Relaxed point defects in Co4Ir5 (Immm)

Each is one defect in a periodic cell, named by the atoms that it adds and removes. Nearby atoms may have rearranged, and its site needn't be the most stable one. Unless it was free, the lattice is the bulk crystal's, which may come from another functional.

One Co vacancy (Co31Ir40, net moment 1.3 μB), relaxed in r2SCAN:
71
Lattice="-5.3297 -7.9253 0 0 -15.8507 0 0 0 10.9707" pbc="T T T"
Ir -2.673 -18.464 0.016
Ir 0 -15.847 0.01
Ir -2.665 -13.247 0.004
Ir 0 -13.243 0.019
Ir -2.657 -10.538 0.016
Ir 0 -10.529 0.001
Ir 0 -7.926 0.001
Ir -2.665 -5.322 0.004
Co -3.995 -17.153 1.831
Co -1.331 -17.153 1.822
Co -3.994 -14.548 1.827
Co -1.336 -14.547 1.837
Co -3.998 -9.228 1.822
Co -1.335 -9.228 1.831
Co -3.994 -6.622 1.837
Co -1.335 -6.622 1.827
Ir -4.007 -19.819 1.91
Ir -4.001 -11.885 1.9
Ir -1.323 -11.894 1.91
Ir -1.328 -3.959 1.9
Ir -2.653 -15.846 3.596
Co -2.673 -13.196 3.642
Co 0 -10.599 3.648
Ir -2.676 -7.921 3.596
Ir 0 -7.925 3.585
Co -2.656 -5.271 3.642
Ir 0 0.001 3.597
Co -2.681 -18.514 3.665
Co -2.648 -10.589 3.665
Co 0 -5.264 3.662
Co 0 -2.632 3.653
Ir -4.015 -19.838 5.462
Ir -3.998 -17.209 5.478
Ir -1.33 -17.208 5.486
Ir -4.004 -14.492 5.481
Ir -1.326 -14.48 5.471
Ir -3.995 -11.887 5.476
Ir -1.315 -11.913 5.462
Ir -3.999 -9.283 5.486
Ir -1.332 -9.284 5.478
Ir -4.003 -6.555 5.471
Ir -1.326 -6.567 5.481
Ir -1.334 -3.962 5.476
Co -2.691 -18.533 7.285
Co -2.672 -13.187 7.303
Co 0 -13.192 7.304
Co -2.639 -10.607 7.285
Co 0 -10.599 7.296
Co -2.658 -5.261 7.303
Co 0 -5.262 7.31
Co 0 -2.664 7.304
Ir -2.657 -15.843 7.364
Ir 0 -15.847 7.375
Ir -2.672 -7.918 7.364
Ir 0 -7.93 7.378
Ir -3.999 -19.819 9.08
Co -3.986 -17.151 9.142
Co -3.994 -14.55 9.148
Ir -3.994 -11.884 9.079
Ir -1.331 -11.894 9.08
Co -1.344 -9.225 9.142
Co -1.336 -6.624 9.148
Ir -1.335 -3.959 9.079
Co -1.34 -17.155 9.159
Co -1.331 -14.55 9.152
Co -3.99 -9.23 9.159
Co -3.998 -6.625 9.152
Ir -2.664 -15.852 10.969
Ir -2.665 -7.926 10.969
Ir 0 -5.317 10.967
Ir 0 -2.604 10.968

One Ir vacancy (Co32Ir39), relaxed in r2SCAN:
71
Lattice="-5.3297 -7.9253 0 0 -15.8507 0 0 0 10.9707" pbc="T T T"
Ir -2.677 -18.469 0
Ir -2.656 -15.838 0
Ir 0 -15.768 0
Ir -2.642 -13.239 0
Ir 0 -10.617 0
Ir -2.653 -10.543 0
Ir 0 -7.974 0
Ir -2.673 -7.913 0
Ir -2.687 -5.314 0
Ir 0 -5.321 0
Ir 0 -2.591 0
Co -3.981 -17.159 1.829
Co -1.331 -17.138 1.817
Co -4.018 -14.553 1.824
Co -1.3 -14.513 1.787
Co -3.998 -9.213 1.817
Co -1.349 -9.233 1.829
Co -4.03 -6.588 1.787
Co -1.312 -6.628 1.824
Ir -4.015 -19.836 1.866
Ir -3.994 -11.881 1.9
Ir -1.314 -11.911 1.866
Ir -1.335 -3.956 1.9
Co -2.703 -18.53 3.643
Ir -2.663 -15.848 3.583
Ir 0 -15.843 3.587
Co 0 -13.194 3.633
Co -2.627 -10.605 3.643
Ir -2.667 -7.923 3.583
Ir 0 -7.938 3.584
Co 0 -2.65 3.645
Co -2.679 -13.196 3.666
Co 0 -10.583 3.658
Co -2.651 -5.27 3.666
Co 0 -5.271 3.658
Ir -4.004 -19.82 5.486
Ir -3.99 -17.208 5.485
Ir -1.333 -17.208 5.485
Ir -3.999 -14.498 5.485
Ir -1.336 -14.493 5.486
Ir -3.996 -11.886 5.485
Ir -1.326 -11.894 5.486
Ir -3.997 -9.283 5.485
Ir -1.34 -9.283 5.485
Ir -3.994 -6.568 5.486
Ir -1.331 -6.573 5.485
Ir -1.333 -3.961 5.485
Co -2.702 -18.53 7.328
Co -2.68 -13.196 7.305
Co 0 -13.194 7.339
Co -2.627 -10.605 7.328
Co 0 -10.582 7.313
Co -2.65 -5.27 7.305
Co 0 -5.27 7.312
Co 0 -2.65 7.325
Ir -2.663 -15.848 7.388
Ir 0 -15.844 7.384
Ir -2.667 -7.923 7.388
Ir 0 -7.938 7.387
Ir -4.015 -19.836 9.105
Co -3.981 -17.159 9.142
Co -4.018 -14.553 9.146
Ir -3.994 -11.882 9.071
Ir -1.314 -11.91 9.105
Co -1.348 -9.233 9.142
Co -1.311 -6.628 9.146
Ir -1.335 -3.956 9.071
Co -1.331 -17.139 9.153
Co -1.3 -14.513 9.184
Co -3.999 -9.213 9.153
Co -4.029 -6.588 9.184

Cu in place of one Co atom (Co31CuIr40, net moment 1.5 μB), relaxed in r2SCAN:
72
Lattice="-5.3297 -7.9253 0 0 -15.8507 0 0 0 10.9707" pbc="T T T"
Ir -2.667 -18.457 0.003
Ir -2.666 -13.246 0.001
Ir 0 -13.245 0.004
Ir -2.663 -10.532 0.003
Ir 0 -10.526 0.001
Ir 0 -7.923 0
Ir -2.663 -5.32 0.001
Ir 0 -5.319 0
Co -3.999 -17.15 1.827
Co -1.332 -17.149 1.815
Co -1.354 -14.564 1.813
Co -3.993 -14.547 1.825
Co -3.997 -9.223 1.815
Co -1.331 -9.225 1.827
Co -3.976 -6.639 1.813
Co -1.337 -6.622 1.825
Ir -3.991 -19.798 1.885
Ir -4.002 -11.882 1.894
Ir -1.339 -11.873 1.885
Ir -1.328 -3.957 1.894
Ir -2.662 -15.851 3.596
Cu 0 -13.232 3.632
Co 0 -10.564 3.648
Ir -2.668 -7.926 3.596
Ir 0 -7.922 3.592
Ir 0 -0.036 3.589
Co -2.671 -18.513 3.672
Co -2.692 -13.193 3.652
Co -2.659 -10.588 3.672
Co -2.637 -5.268 3.652
Co 0 -5.257 3.672
Co 0 -2.651 3.67
Ir -3.997 -19.814 5.499
Ir -3.997 -17.206 5.484
Ir -1.331 -17.208 5.489
Ir -4.003 -14.492 5.486
Ir -1.34 -14.496 5.498
Ir -3.997 -11.886 5.487
Ir -1.333 -11.889 5.499
Ir -3.999 -9.282 5.489
Ir -1.332 -9.28 5.484
Ir -3.99 -6.57 5.498
Ir -1.327 -6.567 5.486
Ir -1.333 -3.961 5.487
Co -2.673 -18.513 7.308
Co -2.667 -13.189 7.309
Co 0 -13.193 7.311
Co -2.657 -10.588 7.308
Co 0 -10.588 7.306
Co -2.663 -5.264 7.309
Co 0 -5.264 7.312
Co 0 -2.661 7.308
Ir -2.663 -15.847 7.376
Ir 0 -15.849 7.381
Ir -2.666 -7.921 7.376
Ir 0 -7.929 7.382
Ir -3.998 -19.815 9.078
Co -3.995 -17.152 9.145
Co -1.337 -17.154 9.149
Co -3.999 -14.547 9.149
Ir -3.998 -11.886 9.078
Ir -1.332 -11.889 9.078
Co -3.993 -9.229 9.149
Co -1.335 -9.227 9.145
Co -1.33 -6.622 9.149
Ir -1.332 -3.961 9.078
Co -1.331 -14.546 9.15
Co -3.998 -6.621 9.15
Ir -2.667 -15.852 10.963
Ir 0 -15.849 10.969
Ir -2.662 -7.927 10.963
Ir 0 -2.604 10.968

Cu in place of one Ir atom (Co32CuIr39), relaxed in r2SCAN:
72
Lattice="-5.3297 -7.9253 0 0 -15.8507 0 0 0 10.9707" pbc="T T T"
Ir -5.326 -23.739 0.001
Cu -5.326 -21.169 0.002
Ir -5.326 -18.49 0.001
Ir -2.667 -18.46 0.001
Ir -5.326 -15.869 0
Ir -2.657 -15.841 0.002
Ir -5.326 -13.24 0.001
Ir -2.649 -13.237 0.001
Ir -5.326 -10.522 0.001
Ir -2.656 -10.535 0.001
Ir -2.666 -7.917 0.001
Ir -2.672 -5.311 0.001
Co -3.988 -17.155 1.829
Co -1.321 -17.144 1.82
Co -4.011 -14.545 1.823
Co -1.347 -14.542 1.827
Co -4.003 -9.218 1.82
Co -1.335 -9.229 1.83
Co -3.975 -6.617 1.825
Co -1.315 -6.62 1.823
Ir -3.995 -19.807 1.897
Ir -3.99 -11.881 1.901
Ir -1.328 -11.882 1.897
Ir -1.333 -3.956 1.9
Co -5.326 -21.126 3.63
Ir -5.326 -15.852 3.588
Ir -2.659 -15.848 3.587
Ir -5.326 -7.922 3.587
Ir -2.664 -7.923 3.588
Co -5.326 -18.499 3.655
Co -2.676 -18.518 3.66
Co -5.326 -13.192 3.662
Co -2.671 -13.191 3.662
Co -5.326 -10.583 3.659
Co -2.645 -10.592 3.659
Co -2.651 -5.266 3.663
Ir -3.999 -19.815 5.487
Ir -3.989 -17.204 5.486
Ir -1.33 -17.209 5.487
Ir -3.996 -14.494 5.487
Ir -1.331 -14.493 5.487
Ir -3.993 -11.888 5.487
Ir -1.323 -11.89 5.487
Ir -3.994 -9.284 5.487
Ir -1.334 -9.279 5.487
Ir -3.992 -6.567 5.487
Ir -1.328 -6.569 5.487
Ir -1.329 -3.963 5.487
Co -5.326 -21.126 7.343
Co -5.326 -18.499 7.319
Co -2.676 -18.518 7.314
Co -5.326 -13.192 7.311
Co -2.672 -13.192 7.311
Co -5.326 -10.584 7.314
Co -2.645 -10.592 7.315
Co -2.651 -5.266 7.311
Ir -5.326 -15.852 7.385
Ir -2.659 -15.848 7.387
Ir -5.326 -7.922 7.386
Ir -2.664 -7.923 7.386
Ir -3.995 -19.807 9.077
Co -3.987 -17.155 9.143
Co -4.009 -14.544 9.149
Co -1.346 -14.542 9.148
Ir -3.99 -11.881 9.073
Ir -1.328 -11.883 9.077
Co -1.335 -9.23 9.142
Co -3.976 -6.617 9.148
Co -1.315 -6.619 9.149
Ir -1.333 -3.956 9.073
Co -1.321 -17.143 9.154
Co -4.003 -9.218 9.153
